Relaxed structures from a DFT study of interstitial H near the interface of amorphous HfO2 on amorphous InGa3Zn2O8

They can include metastable forms and reference structures, such as a clean host or a free molecule. Learned potentials proposed many of the starting structures, and made any amorphous part.

A periodic cell (Ga30HHf40In10O160Zn20, charge +1), relaxed in r2SCAN:
261
Lattice="11 0 0 0 11 0 0 0 25.96" pbc="T T T"
O 6.281 8.383 0.012
Ga 0.861 4.836 0.199
O 0.619 1.318 0.389
Ga 1.803 9.347 0.557
O 4.51 5.726 0.74
O 4.275 10.974 0.673
O 0.508 8.059 0.844
O 3.437 8.442 0.918
Zn 4.761 1.873 0.989
O 10.265 5.824 0.962
In 9.73 2.419 1.095
O 7.688 9.949 1.331
Zn 7.273 0.836 1.722
O 1.82 5.495 1.69
O 7.17 5.843 1.713
Zn 7.072 7.952 1.783
In 9.78 9.795 1.829
O 1.037 10.355 1.952
Ga 1.396 1.276 2.136
O 6.213 2.6 2.146
Zn 5.699 4.554 2.072
Ga 4.49 9.754 2.099
O 3.15 2.007 2.188
Ga 0.498 6.763 2.282
O 9.018 7.766 2.338
O 0.585 3.015 2.394
O 9.333 0.842 2.479
Ga 8.89 5.594 2.521
In 3.459 6.746 2.456
O 8.899 3.706 2.561
Zn 2.611 3.822 2.699
O 5.222 8.056 2.858
O 5.761 0.037 2.996
O 1.704 7.837 3.173
O 4.229 4.871 3.375
O 3.34 10.141 3.496
Zn 7.545 2.852 3.617
O 10.581 5.785 3.575
Zn 4.047 0.991 3.705
Ga 1.5 9.645 3.738
Ga 0.146 4.051 3.891
O 10.297 9.615 3.998
O 1.164 0.737 4.081
O 8.163 6.027 4.283
In 10.074 0.77 4.505
In 9.046 7.925 4.49
Ga 6.733 10.617 4.476
O 1.881 4.24 4.581
Ga 5.436 7.85 4.705
O 7.087 8.853 4.709
O 3.467 6.87 4.873
O 8.013 0.929 4.952
O 10.216 2.942 5.035
O 6.607 3.516 5.112
Ga 3.456 5.019 5.152
O 3.683 1.941 5.279
Ga 7.205 5.16 5.535
O 1.608 9.303 5.605
O 5.885 6.404 5.715
O 5.865 0.197 5.999
In 1.897 1.229 6.021
Ga 2.742 7.999 6.108
Zn 5.059 2.875 6.167
O 4.554 8.663 6.341
O 9.701 7.876 6.474
O 10.803 0.295 6.571
Zn 10.994 9.287 6.674
Ga 7.444 1.071 6.769
Ga 10.413 3.352 6.804
O 4.064 4.506 6.836
Ga 4.721 10.348 7.121
O 1.038 2.639 7.317
O 7.944 5.148 7.252
O 10.524 5.104 7.309
Zn 5.623 7.207 7.395
O 3.018 10.996 7.407
O 6.293 2.277 7.583
O 9.062 2.259 7.571
Ga 9.126 6.557 7.61
O 2.007 7.395 7.692
O 8.288 10.705 7.806
Ga 9.91 0.576 8.213
Zn 0.991 5.789 8.188
O 7.366 7.571 8.287
O 5.741 10.297 8.641
In 7.668 3.578 8.653
O 0.354 9.777 8.678
Ga 4.196 4.651 8.756
Ga 7.426 9.365 8.838
O 4.505 6.656 8.869
Ga 2.16 10.322 8.896
Zn 1.746 2.642 9.023
O 3.744 2.868 9.149
Zn 5.408 1.582 9.186
O 10.136 6.869 9.239
Ga 2.809 7.371 9.434
O 6.003 4.636 9.536
O 2.361 5.438 9.583
O 3.402 9.153 9.602
O 1.9 0.764 9.958
O 9.863 0.934 10.048
Ga 10.71 8.646 10.043
O 7.098 2.119 10.133
In 6.27 6.647 10.145
O 8.916 9.219 10.167
O 8.988 4.021 10.349
O 6.439 8.8 10.516
Ga 9.649 5.718 10.608
O 1.312 7.781 10.611
Ga 4.847 9.88 10.626
O 4.771 0.695 10.729
O 1.184 3.125 10.795
Ga 8.283 1.062 11.018
Zn 0.462 0.416 11.14
In 3.267 1.994 11.218
O 8.058 6.346 11.288
Ga 1.883 4.814 11.411
Zn 7.314 3.598 11.566
O 3.566 4.022 11.7
O 0.018 5.295 11.715
Ga 7.887 9.101 11.71
O 5.088 6.671 11.865
O 0.077 9.581 11.864
In 10.345 3.126 12.094
H 7.97 6.83 12.18
O 7.59 10.824 12.225
O 4.613 9.406 12.383
O 8.394 2.172 12.523
Ga 4.757 5.049 12.544
Ga 1.162 8.031 12.501
O 0.016 1.26 12.831
O 2.132 6.31 12.83
O 2.843 0.926 12.947
O 6.281 4.153 13.008
O 7.705 7.989 13.126
Zn 5.706 8.032 13.172
O 1.287 3.682 13.389
O 10.62 7.395 13.411
Zn 10.424 10.412 13.493
Zn 3.521 10.216 13.635
O 9.72 4.223 13.838
Hf 0.291 5.508 13.905
O 2.15 8.627 14.036
Hf 7.409 0.898 14.136
Hf 1.595 1.893 14.153
O 4.312 5.257 14.384
Zn 9.052 7.539 14.582
O 5.728 2.063 14.745
Hf 3.209 6.945 14.723
O 8.93 10.716 14.697
O 4.976 7.955 14.947
Hf 5.754 4.056 15.082
O 0.557 10.807 15.066
O 6.155 10.642 15.274
O 8.474 2.173 15.37
O 1.693 5.698 15.391
O 3.046 2.446 15.525
O 3.327 10.584 15.527
O 7.337 5.113 15.626
O 10.101 5.98 15.638
O 0.414 2.187 15.796
Hf 9.144 4.132 15.84
Hf 9.945 0.863 16.125
Hf 4.603 1.005 16.146
O 7.999 8.023 16.074
Hf 1.599 9.477 16.174
Hf 6.172 8.896 16.449
O 2.751 7.71 16.604
O 0.021 8.133 16.705
O 5.413 3.959 17.057
O 10.966 4.137 17.066
Hf 0.705 6.227 17.112
Hf 1.834 3.005 17.18
O 10.108 10.399 17.509
O 5.957 1.213 17.631
O 5.506 7.197 17.55
O 8.438 4.269 17.74
Hf 6.844 5.618 17.842
Hf 9.146 8.512 17.751
O 9.526 1.842 17.897
O 3.502 1.883 17.911
O 4.934 9.729 17.928
O 7.485 9.686 17.938
O 2.137 10.143 17.9
O 2.196 4.841 18.03
Hf 3.704 8.079 18.46
O 1.046 1.813 18.594
O 8.252 6.858 18.651
Hf 5.279 2.843 18.832
Hf 10.064 3.654 18.92
O 10.757 5.774 18.917
O 1.667 7.517 18.979
Hf 6.412 10.949 19.249
Hf 10.072 0.428 19.274
Hf 2.674 0.517 19.347
O 6.08 4.764 19.456
O 10.147 8.45 19.546
O 3.853 6.461 19.693
O 6.922 2.093 19.813
Hf 1.789 5.628 19.944
O 4.631 0.938 20.01
O 3.253 9.424 20.098
O 8.365 10.813 20.138
O 0.776 10.795 20.193
O 0.728 3.917 20.343
O 8.853 4.538 20.272
O 4.178 3.445 20.449
O 9.854 2.095 20.477
Hf 9.47 6.509 20.456
Hf 0.976 8.779 20.525
O 6.138 9.749 20.948
O 2.359 1.615 21.154
Hf 4.746 5.321 21.21
Hf 7.623 3.255 21.3
O 0.416 6.798 21.273
O 8.05 7.685 21.313
Hf 0.554 2.302 21.552
O 2.663 5.595 21.764
Hf 8.105 9.628 21.823
Hf 4.367 9.044 21.88
O 10.269 9.469 21.942
Hf 4.208 2.012 22.022
O 6.645 4.897 22.004
O 5.298 7.181 22.031
O 2.283 8.439 22.161
O 6.228 2.138 22.512
O 9.151 5.725 22.478
O 4.219 10.961 22.531
O 4.243 3.971 22.917
O 8.707 2.812 22.951
Hf 7.244 6.675 22.955
O 0.477 3.481 23.146
Hf 1.628 6.762 23.095
O 0.425 0.934 23.239
O 7.205 8.702 23.5
O 8.667 10.761 23.501
Hf 10.66 10.15 23.754
Hf 9.651 4.383 23.888
O 3.167 1.713 24.035
O 0.321 8.198 23.978
O 4.274 8.918 24.023
Hf 7.102 2.193 24.414
O 3.096 6.353 24.42
O 0.311 5.786 24.53
O 5.791 5.957 24.473
Hf 3.918 10.856 24.567
O 6.062 0.305 24.697
Hf 1.264 2.171 24.679
O 8.473 6.562 24.743
Hf 4.136 4.472 24.806
O 1.913 10.287 24.96
O 8.026 3.919 25.073
Hf 7.491 9.954 25.161
O 5.42 2.994 25.415
Hf 4.631 7.449 25.361
Hf 10.183 7.351 25.407
O 10.668 3.487 25.537
O 2.326 3.811 25.494
O 9.595 9.408 25.517
Zn 7.192 5.473 25.813
O 8.202 1.266 25.895

A periodic cell (Ga30HHf40In10O160Zn20, charge -1), relaxed in r2SCAN:
261
Lattice="11 0 0 0 11 0 0 0 25.96" pbc="T T T"
O 6.258 8.389 0.009
Ga 0.863 4.833 0.179
O 0.644 1.343 0.397
Ga 1.798 9.367 0.564
O 4.503 5.734 0.738
O 4.284 10.99 0.667
O 0.464 8.11 0.846
O 10.273 5.835 0.934
O 3.43 8.455 0.915
Zn 4.777 1.888 0.995
In 9.751 2.444 1.108
O 7.703 9.963 1.292
Zn 7.294 0.853 1.701
O 1.826 5.522 1.658
O 7.173 5.862 1.699
Zn 7.069 7.977 1.789
In 9.788 9.8 1.825
O 1.051 10.382 1.954
Ga 1.413 1.305 2.148
O 6.223 2.627 2.138
Zn 5.704 4.58 2.088
Ga 4.497 9.78 2.101
O 3.165 2.041 2.188
Ga 0.502 6.781 2.257
O 0.591 3.049 2.393
O 9.007 7.78 2.352
O 9.339 0.858 2.474
Ga 8.881 5.625 2.542
In 3.463 6.773 2.481
O 8.892 3.735 2.553
Zn 2.634 3.855 2.712
O 5.225 8.091 2.869
O 5.775 0.066 2.978
O 1.703 7.864 3.145
O 4.236 4.916 3.384
O 3.344 10.179 3.489
Zn 7.547 2.882 3.633
O 10.585 5.811 3.551
Zn 4.061 1.022 3.722
Ga 1.5 9.668 3.742
Ga 0.162 4.087 3.899
O 10.302 9.649 3.979
O 1.168 0.781 4.071
O 8.168 6.059 4.296
In 10.08 0.812 4.517
In 9.057 7.957 4.516
Ga 6.74 10.671 4.477
O 1.898 4.298 4.564
Ga 5.437 7.91 4.737
O 7.099 8.905 4.688
O 8.01 1.005 4.935
O 3.461 6.92 4.876
O 10.228 3.005 5.054
O 6.587 3.596 5.086
Ga 3.465 5.073 5.189
O 3.682 1.999 5.272
Ga 7.209 5.216 5.574
O 1.615 9.329 5.596
O 5.884 6.461 5.73
O 5.851 0.257 5.974
In 1.896 1.276 6.024
Ga 2.745 8.03 6.147
Zn 5.052 2.945 6.186
O 4.558 8.712 6.353
O 10.815 0.348 6.548
O 9.764 7.896 6.463
Zn 0.012 9.333 6.697
Ga 7.446 1.136 6.771
Ga 10.434 3.457 6.83
O 4.083 4.569 6.86
Ga 4.699 10.406 7.116
O 1.042 2.683 7.305
O 7.914 5.238 7.3
O 2.992 0.056 7.414
O 10.512 5.184 7.388
Zn 5.658 7.215 7.454
O 9.103 2.341 7.595
O 6.323 2.368 7.556
Ga 9.108 6.67 7.697
O 2.03 7.447 7.724
O 8.328 10.793 7.766
O 7.424 7.743 8.141
Ga 9.95 0.641 8.229
Zn 0.824 5.973 8.474
O 5.775 10.487 8.588
In 7.707 3.639 8.688
O 0.325 9.872 8.67
Ga 4.204 4.687 8.844
Ga 7.413 9.477 8.802
Ga 2.145 10.371 8.928
Zn 1.729 2.692 9.014
O 4.62 6.653 8.953
Zn 5.422 1.587 9.143
O 3.728 2.87 9.09
O 10.139 6.973 9.317
Ga 2.916 7.42 9.422
O 3.492 9.228 9.471
O 5.996 4.556 9.633
O 2.375 5.526 9.62
O 1.87 0.772 10.044
Ga 10.69 8.698 10.039
O 9.923 1.036 10.075
O 7.15 2.039 10.051
O 8.881 9.372 10.138
In 6.58 6.594 10.24
O 6.387 8.874 10.428
O 8.839 4.114 10.52
O 1.417 7.958 10.553
Ga 4.83 9.944 10.618
O 4.776 0.76 10.741
O 1.184 3.223 10.752
Ga 8.322 1.029 11.013
Ga 9.164 5.936 10.975
In 3.265 2.066 11.173
Zn 0.438 0.403 11.295
Ga 1.876 4.885 11.444
Zn 7.103 3.423 11.496
O 3.648 4.113 11.546
Ga 7.818 9.12 11.645
O 10.916 5.401 11.668
O 5.192 6.725 11.835
O 0.002 9.578 11.849
In 10.281 3.188 11.943
O 7.489 10.857 12.17
O 4.435 9.442 12.337
Ga 1.232 8.101 12.438
O 8.362 2.166 12.522
Ga 4.791 5.114 12.481
O 0.131 1.47 12.838
O 2.142 6.437 12.758
O 2.917 1.146 13.016
O 6.301 4.192 13.006
O 8.755 5.789 12.982
H 7.973 5.222 13.119
Zn 5.622 8.146 13.129
O 1.532 3.996 13.241
O 7.568 8.275 13.185
O 10.674 7.618 13.522
Zn 3.426 10.344 13.611
Zn 10.23 9.571 13.728
Hf 0.146 5.577 13.801
Hf 1.605 2.219 14.028
O 2.195 8.685 14.028
Hf 7.417 0.843 14.082
O 10.155 3.819 14.054
O 4.276 5.273 14.309
Zn 8.639 7.175 14.426
O 5.751 2.049 14.691
Hf 3.168 6.949 14.657
O 8.859 10.617 14.66
O 4.945 7.943 14.93
O 0.362 10.477 15.047
Hf 5.63 4.007 15.067
O 1.595 5.762 15.28
O 6.084 10.622 15.259
O 8.504 2.066 15.351
O 3.174 2.623 15.514
O 3.247 10.657 15.534
O 7.299 4.988 15.579
O 9.998 5.912 15.606
O 0.653 1.912 15.808
Hf 9.14 4.017 15.822
Hf 9.993 0.741 16.009
Hf 4.603 1.01 16.092
O 7.936 7.889 16.071
Hf 1.611 9.421 16.149
Hf 6.15 8.853 16.401
O 2.754 7.663 16.586
O 0.013 8.051 16.745
O 10.97 4.016 16.991
Hf 0.643 6.137 17.023
O 5.407 3.931 17.066
Hf 1.879 2.928 17.167
O 5.496 7.142 17.532
O 10.045 10.338 17.476
O 5.955 1.177 17.603
O 8.448 4.215 17.739
Hf 9.137 8.434 17.692
O 9.602 1.796 17.821
Hf 6.841 5.566 17.804
O 3.507 1.805 17.885
O 7.472 9.627 17.891
O 4.928 9.671 17.92
O 2.115 10.082 17.911
O 2.167 4.806 17.974
Hf 3.702 8.028 18.429
O 1.077 1.776 18.646
O 8.245 6.796 18.646
Hf 5.289 2.792 18.819
Hf 10.08 3.598 18.884
O 10.755 5.706 18.88
O 1.679 7.487 18.997
Hf 10.08 0.392 19.208
Hf 6.411 10.886 19.19
Hf 2.678 0.456 19.33
O 6.109 4.71 19.447
O 10.131 8.39 19.519
O 3.854 6.384 19.643
O 6.932 2.057 19.79
Hf 1.786 5.591 19.895
O 4.64 0.906 19.991
O 3.272 9.386 20.091
O 8.366 10.769 20.085
O 0.761 10.753 20.19
O 0.74 3.876 20.334
O 8.888 4.492 20.277
O 9.852 2.048 20.433
O 4.175 3.409 20.427
Hf 9.462 6.474 20.426
Hf 0.959 8.736 20.492
O 6.133 9.712 20.905
O 2.374 1.547 21.158
Hf 4.741 5.291 21.18
Hf 7.613 3.239 21.264
O 0.402 6.756 21.254
O 8.044 7.652 21.299
Hf 0.563 2.24 21.499
O 2.661 5.575 21.73
Hf 8.094 9.602 21.779
Hf 4.37 9.024 21.864
O 10.247 9.421 21.922
Hf 4.215 1.981 22.002
O 6.641 4.881 21.989
O 5.279 7.154 22.001
O 2.276 8.417 22.138
O 6.229 2.124 22.498
O 9.135 5.716 22.498
O 4.251 10.94 22.529
O 8.711 2.771 22.909
O 4.238 3.951 22.9
Hf 7.229 6.662 22.947
O 0.491 3.429 23.105
Hf 1.629 6.742 23.061
O 0.418 0.904 23.227
O 7.14 8.707 23.449
O 8.651 10.737 23.463
Hf 10.642 10.125 23.719
Hf 9.686 4.325 23.822
O 3.177 1.693 24.019
O 0.345 8.191 23.969
O 4.253 8.9 24.019
Hf 7.109 2.202 24.398
O 3.092 6.338 24.4
O 0.3 5.769 24.493
O 5.78 5.954 24.465
Hf 3.931 10.841 24.565
O 6.082 0.304 24.699
Hf 1.276 2.143 24.661
Hf 4.14 4.466 24.783
O 8.424 6.691 24.753
O 8.021 3.971 24.982
O 1.926 10.304 24.965
Hf 7.487 9.92 25.122
O 5.428 2.996 25.399
Hf 10.185 7.343 25.381
Hf 4.613 7.438 25.369
O 10.668 3.481 25.512
O 2.324 3.804 25.463
O 9.591 9.413 25.477
Zn 7.218 5.5 25.799
O 8.221 1.33 25.888

A periodic cell (Ga30HHf40In10O160Zn20, charge +1), relaxed in HSE06:
261
Lattice="11 0 0 0 11 0 0 0 25.96" pbc="T T T"
O 6.304 8.411 0.006
Ga 0.902 4.848 0.17
O 0.679 1.338 0.384
Ga 1.826 9.366 0.562
O 4.535 5.753 0.736
O 4.309 10.991 0.658
O 0.524 8.087 0.849
O 10.31 5.84 0.923
O 3.461 8.467 0.905
Zn 4.793 1.888 1.004
In 9.788 2.446 1.107
O 7.749 9.966 1.294
Zn 7.328 0.85 1.706
O 1.852 5.507 1.661
O 7.202 5.855 1.708
Zn 7.096 7.97 1.778
In 9.811 9.802 1.833
O 1.061 10.373 1.952
Ga 1.427 1.288 2.146
O 6.246 2.621 2.142
Zn 5.724 4.582 2.084
Ga 4.513 9.778 2.095
O 3.174 2.027 2.192
Ga 0.532 6.767 2.262
O 0.611 3.022 2.391
In 3.482 6.768 2.448
O 9.032 7.773 2.352
O 9.368 0.861 2.471
O 8.927 3.733 2.546
Ga 8.909 5.621 2.542
Zn 2.64 3.843 2.706
O 5.226 8.079 2.861
O 5.788 0.05 2.973
O 1.738 7.849 3.143
O 4.24 4.92 3.376
O 10.608 5.79 3.537
O 3.356 10.166 3.479
Zn 7.576 2.876 3.62
Zn 4.061 1.006 3.713
Ga 1.524 9.654 3.731
Ga 0.166 4.063 3.88
O 10.292 9.639 3.978
O 1.171 0.75 4.084
O 8.203 6.046 4.309
In 10.079 0.784 4.504
In 9.039 7.964 4.493
Ga 6.741 10.645 4.468
O 1.898 4.279 4.563
Ga 5.431 7.883 4.716
O 7.085 8.882 4.687
O 8.01 0.963 4.939
O 3.47 6.91 4.889
O 10.244 2.958 5.023
O 6.615 3.567 5.092
Ga 3.455 5.069 5.158
O 3.681 1.964 5.277
Ga 7.208 5.2 5.548
O 1.6 9.304 5.587
O 5.886 6.439 5.715
O 5.848 0.224 5.971
In 1.895 1.264 6.01
Zn 5.059 2.923 6.147
Ga 2.751 8.034 6.127
O 4.561 8.694 6.356
O 9.71 7.904 6.452
O 10.777 0.324 6.561
Zn 10.995 9.323 6.68
Ga 7.403 1.114 6.753
Ga 10.423 3.402 6.789
O 4.063 4.54 6.839
Ga 4.716 10.385 7.118
O 1.032 2.65 7.298
O 10.49 5.143 7.292
O 7.893 5.206 7.288
O 3.003 0.018 7.387
Zn 5.636 7.219 7.42
O 9.05 2.335 7.549
O 6.269 2.325 7.571
Ga 9.066 6.637 7.615
O 2.025 7.437 7.706
O 8.248 10.766 7.775
Ga 9.855 0.65 8.172
Zn 0.892 5.912 8.227
O 7.367 7.666 8.226
O 5.722 10.428 8.645
In 7.652 3.605 8.652
O 0.373 9.797 8.669
Ga 4.189 4.677 8.764
Ga 7.388 9.427 8.848
O 4.515 6.648 8.902
Ga 2.162 10.347 8.887
Zn 1.761 2.654 9.001
Zn 5.382 1.568 9.203
O 3.734 2.912 9.204
O 10.149 6.907 9.202
Ga 2.808 7.408 9.449
O 5.987 4.617 9.618
O 2.327 5.493 9.583
O 3.411 9.19 9.59
O 1.908 0.789 9.955
O 9.846 0.999 9.999
O 7.129 2.04 10.048
Ga 10.671 8.679 10.002
O 8.885 9.315 10.116
In 6.243 6.632 10.239
O 8.823 4.151 10.435
O 6.335 8.811 10.485
Ga 9.496 5.873 10.646
O 1.293 7.837 10.62
O 1.074 3.19 10.716
Ga 4.808 9.928 10.682
O 4.739 0.754 10.825
Ga 8.26 0.939 10.991
Zn 0.433 0.403 11.079
O 8.086 6.839 11.188
In 3.191 2.021 11.274
Ga 1.767 4.86 11.331
Zn 7.087 3.437 11.482
O 10.918 5.37 11.675
Ga 7.875 8.814 11.652
O 3.393 4.033 11.815
In 10.218 3.137 11.923
O 5.016 6.628 11.931
O 10.998 9.576 11.862
O 7.589 10.685 12.141
O 4.428 9.434 12.406
O 8.247 2.106 12.486
Ga 1.057 8.056 12.51
Ga 4.662 5.015 12.623
O 10.82 1.254 12.684
O 2.021 6.326 12.848
O 2.563 1.016 12.961
O 6.167 4.03 13.006
Zn 5.592 8.096 13.166
O 0.891 3.661 13.345
O 7.502 8.263 13.342
H 8.459 4.795 13.442
Zn 10.239 10.494 13.401
O 10.518 7.405 13.461
O 9.309 4.387 13.645
Zn 3.29 10.31 13.584
Hf 0.223 5.521 13.869
Hf 7.226 0.813 14.016
O 2.013 8.64 14.073
Hf 1.243 1.876 14.218
O 4.298 5.201 14.474
Zn 8.886 7.596 14.476
O 8.767 10.674 14.632
Hf 3.139 6.93 14.706
O 5.445 1.882 14.786
O 4.902 7.894 14.971
Hf 5.714 3.888 15.109
O 0.415 10.973 15.119
O 6.116 10.492 15.239
O 10.555 2.398 15.317
O 1.653 5.681 15.328
O 8.051 2.077 15.39
O 3.119 10.637 15.496
O 2.463 2.576 15.615
O 7.315 4.935 15.627
O 10.149 5.702 15.652
Hf 9.172 3.902 15.884
Hf 9.655 0.813 16.072
O 8.021 7.809 16.157
Hf 1.471 9.496 16.179
Hf 4.706 0.606 16.279
Hf 6.196 8.732 16.385
O 2.641 7.695 16.577
O 10.955 8.029 16.703
O 5.388 3.933 17.089
Hf 0.705 6.144 17.068
O 0.121 3.949 17.157
Hf 1.983 3.059 17.421
O 10.132 10.334 17.457
O 5.514 7.181 17.586
O 4.832 9.773 17.569
O 6.099 1.16 17.667
O 8.519 4.251 17.733
Hf 6.881 5.571 17.786
Hf 9.142 8.447 17.786
O 3.606 1.788 17.903
O 9.513 1.815 17.872
O 7.462 9.623 17.924
O 2.172 10.003 17.92
O 2.298 4.975 18.014
Hf 3.663 8.099 18.4
O 1.091 1.601 18.524
O 8.261 6.793 18.698
Hf 5.376 2.785 18.827
Hf 10.114 3.602 18.942
O 10.798 5.732 18.916
O 1.695 7.548 19.046
Hf 10.261 0.41 19.182
Hf 2.793 0.403 19.346
Hf 6.614 10.994 19.301
O 6.182 4.707 19.435
O 10.15 8.394 19.571
O 3.875 6.462 19.677
O 7.039 2.078 19.84
Hf 1.83 5.659 19.941
O 4.76 0.916 19.996
O 3.492 9.431 20.035
O 8.534 10.79 20.107
O 0.898 3.82 20.202
O 0.889 10.725 20.212
O 8.946 4.483 20.316
O 10.019 2.035 20.432
O 4.269 3.422 20.431
Hf 9.486 6.467 20.462
Hf 0.937 8.738 20.575
O 6.27 9.775 20.945
O 2.466 1.558 21.093
Hf 4.774 5.329 21.173
Hf 7.619 3.3 21.327
O 0.433 6.741 21.302
O 8.125 7.682 21.345
Hf 0.673 2.26 21.521
O 2.708 5.581 21.754
Hf 8.21 9.627 21.821
Hf 4.477 9.047 21.86
Hf 4.279 2.003 22.017
O 6.656 4.932 21.998
O 5.348 7.184 22.007
O 10.36 9.433 21.971
O 2.362 8.416 22.086
O 6.274 2.155 22.527
O 9.146 5.708 22.511
O 4.311 10.959 22.529
O 8.745 2.795 22.919
O 4.28 3.965 22.9
Hf 7.27 6.699 22.972
O 0.54 3.461 23.094
Hf 1.698 6.768 23.089
O 0.505 0.93 23.219
O 7.207 8.745 23.459
O 8.759 10.739 23.5
Hf 9.728 4.335 23.837
Hf 10.756 10.149 23.78
O 3.217 1.7 24.01
O 0.431 8.207 23.994
O 4.298 8.915 24.011
Hf 7.139 2.223 24.434
O 3.147 6.354 24.413
O 0.346 5.782 24.488
O 5.825 5.974 24.477
Hf 3.976 10.85 24.561
O 6.132 0.317 24.708
Hf 1.324 2.173 24.674
Hf 4.187 4.489 24.782
O 8.474 6.714 24.76
O 8.074 3.979 25.002
O 1.949 10.306 24.961
Hf 7.552 9.946 25.134
O 5.459 3.014 25.414
Hf 10.241 7.351 25.389
Hf 4.663 7.462 25.375
O 10.718 3.485 25.515
O 2.37 3.823 25.457
O 9.669 9.423 25.507
Zn 7.275 5.519 25.803
O 8.261 1.34 25.898
